Ru4CuPtAl6 (C2/m)

Ru4CuPtAl6 was built from Ru2PtAl3 (Cmmm; itself a constructed crystal) by replacing 50% of the Pt by Cu in an ordered pattern.

How was it computed?
We optimised the atoms and lattice with plane-wave r2SCAN in our DFT code, keeping the symmetry. For comparison we relaxed it with the hybrid HSE06 (our DFT code), PBEsol (our DFT code) and the machine-learned potential MACE-MPA-0.

Computing times, on virtual CPUs of a shared AMD EPYC server
Method | k-points | One run
r2SCAN (our DFT code) | 7×7×6 | 2.1 min on 1 CPU
PBEsol (our DFT code) | 7×7×6 | 62 s on 1 CPU
SCAN (VASP) | 7×7×6 | not given
r2SCAN-L (VASP) | 7×7×6 | not given
HSE06 (our DFT code) | 7×7×6 | 76 s on 8 CPUs
MACE-MPA-0 | n/a | under 1 s on 1 CPU
One run is the wall time to compute the 12-atom cell from scratch, at fixed geometry with those k-points, plus any analysis of its bands, orbitals and charges, which differs between methods.

HSE06 tends to make a metal's bands too wide and its moments too large, so a GGA is often nearer to measurement. The density of states is a broadened average over interpolated bands, and can be 20% or more from the value at the Fermi level itself.

Where are the atoms?
Monoclinic, C2/m (No. 12), with a = 8.316 Å, b = 6.108 Å, c = 6.613 Å, β = 108.3°
Al 4e (1/4, 1/4, 0), 8j (0.087, 0.252, 0.348)
Ru 4i (0.167, 0, 0.679), 4i (0.327, 0, 0.321)
Cu 2a (0, 0, 0)
Pt 2b (0, 1/2, 0)

What is known of its stability?
At 0 K, r2SCAN finds no imaginary vibration at the zone centre. Its r2SCAN energy of mixing from Ru2PtAl3 and Ru2CuAl3 in the Cmmm structure is −19 meV/atom.

What does the calculation predict?
Property | r2SCAN | HSE06 | PBEsol | MACE-MPA-0
Formation energy (eV/atom) | −0.829 | −0.960 | −0.745 | −0.748
Volume per atom (Å³) | 13.29 | 13.21 | 13.22 | 13.56
Bulk modulus (GPa) | n/a | n/a | 204 | 199
Density of states within 0.4 eV of E_F (states/eV per atom) | 0.19 | 0.14 | 0.21 | n/a
Shear modulus (GPa) | n/a | n/a | 119 | 112
Debye temperature from elasticity (K) | n/a | n/a | 519 | 506

It has no band gap in r2SCAN. It has none in HSE06 either.